Relaxed structures: Fm-3m Mg2Sn(111) on F-43m GaAs(111)A

3 cells of Mg2Sn(111) on 4 of GaAs(111)A, with [11-2] along [10-1]; the film is strained by −3.2% and −3.2% in the plane and +1.6% along its normal. The learned potential PET-MAD placed the film on the substrate, for up to three pairs of terminations. DFT then relaxed up to 6 Å on each side of the interface, with the rest of the substrate held and the rest of the film rigid, and the same atoms of each slab alone.

The interface (28 As, 28 Ga, 36 Mg and 18 Sn atoms), relaxed in r2SCAN+rVV10:
110
Lattice="7.9899 0 0 3.9949 6.9194 0 0 0 60.48" pbc="T T F"
Ga 7.988 0.003 7.851
As 3.997 2.302 8.716
As 7.989 2.205 9.141
As 5.909 5.815 9.13
As 10.079 5.814 9.137
Ga 3.997 0.145 9.799
Ga 2.13 3.381 9.793
Ga 5.86 3.387 9.798
Ga 4.004 6.919 10.359
As 5.996 3.461 12.327
As 9.984 3.462 12.323
As 7.991 6.913 12.326
As 3.994 6.918 12.662
Ga 1.998 1.153 13.215
Ga 5.992 1.153 13.215
Ga 3.995 4.613 13.215
Ga 7.99 4.613 13.215
As 1.998 1.153 15.661
As 5.992 1.153 15.661
As 3.995 4.613 15.661
As 7.99 4.613 15.661
Ga 3.995 2.307 16.477
Ga 7.99 2.307 16.477
Ga 5.992 5.766 16.477
Ga 9.987 5.766 16.477
As 3.995 2.307 18.923
As 7.99 2.307 18.923
As 5.992 5.766 18.923
As 9.987 5.766 18.923
Ga 0 0 19.739
Ga 3.995 0 19.739
Ga 1.998 3.46 19.739
Ga 5.992 3.46 19.739
As 0 0 22.185
As 3.995 0 22.185
As 1.998 3.46 22.185
As 5.992 3.46 22.185
Ga 1.998 1.153 23.001
Ga 5.992 1.153 23.001
Ga 3.995 4.613 23.001
Ga 7.99 4.613 23.001
As 2.015 1.067 25.442
As 6.057 1.21 25.442
As 3.922 4.637 25.439
As 8.003 4.61 25.456
Ga 3.995 2.306 26.129
Ga 8.099 2.318 26.304
Ga 5.96 5.658 26.299
Ga 9.933 5.852 26.306
As 3.988 2.298 28.622
As 8.23 2.16 28.747
As 5.764 5.608 28.744
As 10.013 6.037 28.749
Ga 6.171 3.257 29.37
Ga 10.061 3.705 29.379
Ga 7.751 6.847 29.358
Mg 4.012 6.914 30.377
Mg 3.993 2.301 31.341
Mg 7.988 4.609 31.259
Sn 6.682 2.254 32.058
Sn 2.694 4.652 32.062
Sn 6.606 6.917 32.062
Mg 9.32 2.312 33.093
Mg 5.343 4.598 33.093
Mg 9.31 6.906 33.093
Mg 6.641 2.319 35.016
Mg 2.654 4.58 35.018
Mg 6.682 6.915 35.017
Sn 1.333 2.295 36.028
Sn 5.328 4.601 36.028
Sn 9.323 6.907 36.028
Mg 3.995 2.295 37.039
Mg 7.99 4.601 37.039
Mg 3.995 6.908 37.039
Mg 1.332 2.293 38.968
Mg 5.327 4.6 38.968
Mg 9.322 6.906 38.968
Sn 3.996 2.295 39.979
Sn 7.991 4.601 39.979
Sn 3.996 6.907 39.979
Mg 6.658 2.295 40.989
Mg 2.663 4.601 40.989
Mg 6.658 6.908 40.989
Mg 3.995 2.293 42.919
Mg 7.99 4.6 42.919
Mg 3.995 6.906 42.919
Sn 6.659 2.295 43.929
Sn 2.664 4.601 43.929
Sn 6.659 6.907 43.929
Mg 1.332 2.295 44.94
Mg 5.327 4.601 44.94
Mg 9.322 6.908 44.94
Mg 6.659 2.293 46.869
Mg 2.664 4.6 46.869
Mg 6.659 6.906 46.869
Sn 1.333 2.295 47.88
Sn 5.328 4.601 47.88
Sn 9.323 6.907 47.88
Mg 3.998 2.293 48.912
Mg 7.993 4.6 48.912
Mg 3.998 6.906 48.912
Mg 1.33 2.292 50.783
Mg 5.325 4.598 50.783
Mg 9.32 6.905 50.783
Sn 3.991 2.293 51.886
Sn 7.986 4.6 51.886
Sn 3.991 6.906 51.886
Mg 6.655 2.295 52.648
Mg 2.66 4.601 52.648
Mg 6.655 6.907 52.648

The strained slab of Fm-3m Mg2Sn(111) alone (36 Mg and 18 Sn atoms), relaxed in r2SCAN+rVV10:
54
Lattice="7.9899 0 0 3.9949 6.9194 0 0 0 34.56" pbc="T T F"
Mg 3.995 2.286 6.585
Mg 7.99 4.593 6.585
Mg 3.995 6.899 6.584
Sn 6.658 2.284 7.345
Sn 2.664 4.594 7.345
Sn 6.656 6.899 7.345
Mg 1.333 2.287 8.451
Mg 5.329 4.592 8.451
Mg 9.322 6.899 8.451
Mg 6.657 2.288 10.318
Mg 2.662 4.594 10.318
Mg 6.657 6.901 10.318
Sn 1.331 2.289 11.356
Sn 5.326 4.595 11.356
Sn 9.32 6.902 11.356
Mg 3.993 2.289 12.367
Mg 7.988 4.595 12.367
Mg 3.993 6.902 12.367
Mg 1.33 2.287 14.296
Mg 5.325 4.594 14.296
Mg 9.32 6.9 14.296
Sn 3.994 2.289 15.307
Sn 7.989 4.595 15.307
Sn 3.994 6.902 15.307
Mg 6.656 2.289 16.317
Mg 2.661 4.595 16.317
Mg 6.656 6.902 16.317
Mg 3.993 2.287 18.247
Mg 7.988 4.594 18.247
Mg 3.993 6.9 18.247
Sn 6.657 2.289 19.257
Sn 2.662 4.595 19.257
Sn 6.657 6.902 19.257
Mg 1.329 2.289 20.268
Mg 5.324 4.595 20.268
Mg 9.319 6.902 20.268
Mg 6.656 2.287 22.197
Mg 2.661 4.594 22.197
Mg 6.656 6.9 22.197
Sn 1.331 2.289 23.208
Sn 5.326 4.595 23.208
Sn 9.32 6.902 23.208
Mg 3.995 2.288 24.24
Mg 7.99 4.594 24.24
Mg 3.995 6.901 24.24
Mg 1.328 2.286 26.111
Mg 5.323 4.593 26.111
Mg 9.318 6.899 26.111
Sn 3.989 2.287 27.213
Sn 7.984 4.594 27.213
Sn 3.989 6.9 27.213
Mg 6.652 2.289 27.976
Mg 2.657 4.595 27.976
Mg 6.652 6.902 27.976

The interface (28 As, 28 Ga, 36 Mg and 18 Sn atoms), relaxed in r2SCAN+rVV10:
110
Lattice="7.9899 0 0 3.9949 6.9194 0 0 0 60.48" pbc="T T F"
As 4.051 2.331 7.495
As 7.944 2.33 7.497
As 5.997 5.704 7.492
Ga 0.418 0.232 8.593
Ga 3.59 0.231 8.59
Ga 2.004 2.982 8.59
Ga 5.997 3.459 8.572
As 5.994 3.458 11.025
As 9.989 3.481 11
As 8.008 6.909 11.003
As 11.969 6.908 11.003
Ga 1.998 1.155 11.828
Ga 5.993 1.17 11.824
Ga 4.011 4.605 11.824
Ga 7.975 4.605 11.824
As 1.998 1.153 14.281
As 5.992 1.153 14.281
As 3.995 4.613 14.281
As 7.99 4.613 14.281
Ga 3.995 2.307 15.097
Ga 7.99 2.307 15.097
Ga 5.992 5.766 15.097
Ga 9.987 5.766 15.097
As 3.995 2.307 17.543
As 7.99 2.307 17.543
As 5.992 5.766 17.543
As 9.987 5.766 17.543
Ga 0 0 18.359
Ga 3.995 0 18.359
Ga 1.998 3.46 18.359
Ga 5.992 3.46 18.359
As 0 0 20.805
As 3.995 0 20.805
As 1.998 3.46 20.805
As 5.992 3.46 20.805
Ga 1.998 1.153 21.621
Ga 5.992 1.153 21.621
Ga 3.995 4.613 21.621
Ga 7.99 4.613 21.621
As 1.998 1.153 24.067
As 5.992 1.153 24.067
As 3.995 4.613 24.067
As 7.99 4.613 24.067
Ga 3.999 2.299 24.907
Ga 7.985 2.313 24.867
Ga 6 5.772 24.908
Ga 9.988 5.761 24.857
As 7.882 2.295 27.317
As 9.982 5.768 27.303
As 4.092 2.225 27.398
As 6.066 5.746 27.357
Ga 2.014 3.387 27.598
Ga 4.056 6.861 28.088
Ga 5.967 3.522 28.42
Ga 7.998 6.86 28.437
As 7.56 0.706 30.357
Mg 9.168 6.489 30.892
Mg 5.834 3.709 31.058
Mg 1.71 1.793 31.392
Sn 8.32 4.124 32.429
Sn 4.422 6.121 32.379
Sn 4.299 1.791 32.494
Mg 7.013 1.704 33.368
Mg 2.902 4.028 33.487
Mg 7.053 6.421 33.486
Mg 8.254 4.083 35.342
Mg 4.255 6.413 35.335
Mg 4.276 1.787 35.369
Sn 6.924 1.789 36.41
Sn 2.929 4.096 36.41
Sn 6.924 6.402 36.41
Mg 1.596 1.789 37.421
Mg 5.591 4.096 37.421
Mg 9.586 6.402 37.421
Mg 6.923 1.788 39.35
Mg 2.928 4.094 39.35
Mg 6.923 6.401 39.35
Sn 1.597 1.789 40.36
Sn 5.592 4.096 40.36
Sn 9.587 6.402 40.36
Mg 4.259 1.789 41.371
Mg 8.254 4.096 41.371
Mg 4.259 6.402 41.371
Mg 1.596 1.788 43.3
Mg 5.591 4.094 43.3
Mg 9.586 6.401 43.3
Sn 4.26 1.789 44.311
Sn 8.255 4.096 44.311
Sn 4.26 6.402 44.311
Mg 6.923 1.789 45.321
Mg 2.928 4.096 45.321
Mg 6.923 6.402 45.321
Mg 4.26 1.788 47.251
Mg 8.255 4.094 47.251
Mg 4.26 6.401 47.251
Sn 6.924 1.789 48.261
Sn 2.929 4.096 48.261
Sn 6.924 6.402 48.261
Mg 1.599 1.788 49.294
Mg 5.594 4.095 49.294
Mg 9.589 6.401 49.294
Mg 6.921 1.787 51.164
Mg 2.926 4.093 51.164
Mg 6.921 6.4 51.164
Sn 1.592 1.788 52.267
Sn 5.587 4.094 52.267
Sn 9.582 6.401 52.267
Mg 4.256 1.789 53.03
Mg 8.251 4.096 53.03
Mg 4.256 6.402 53.03
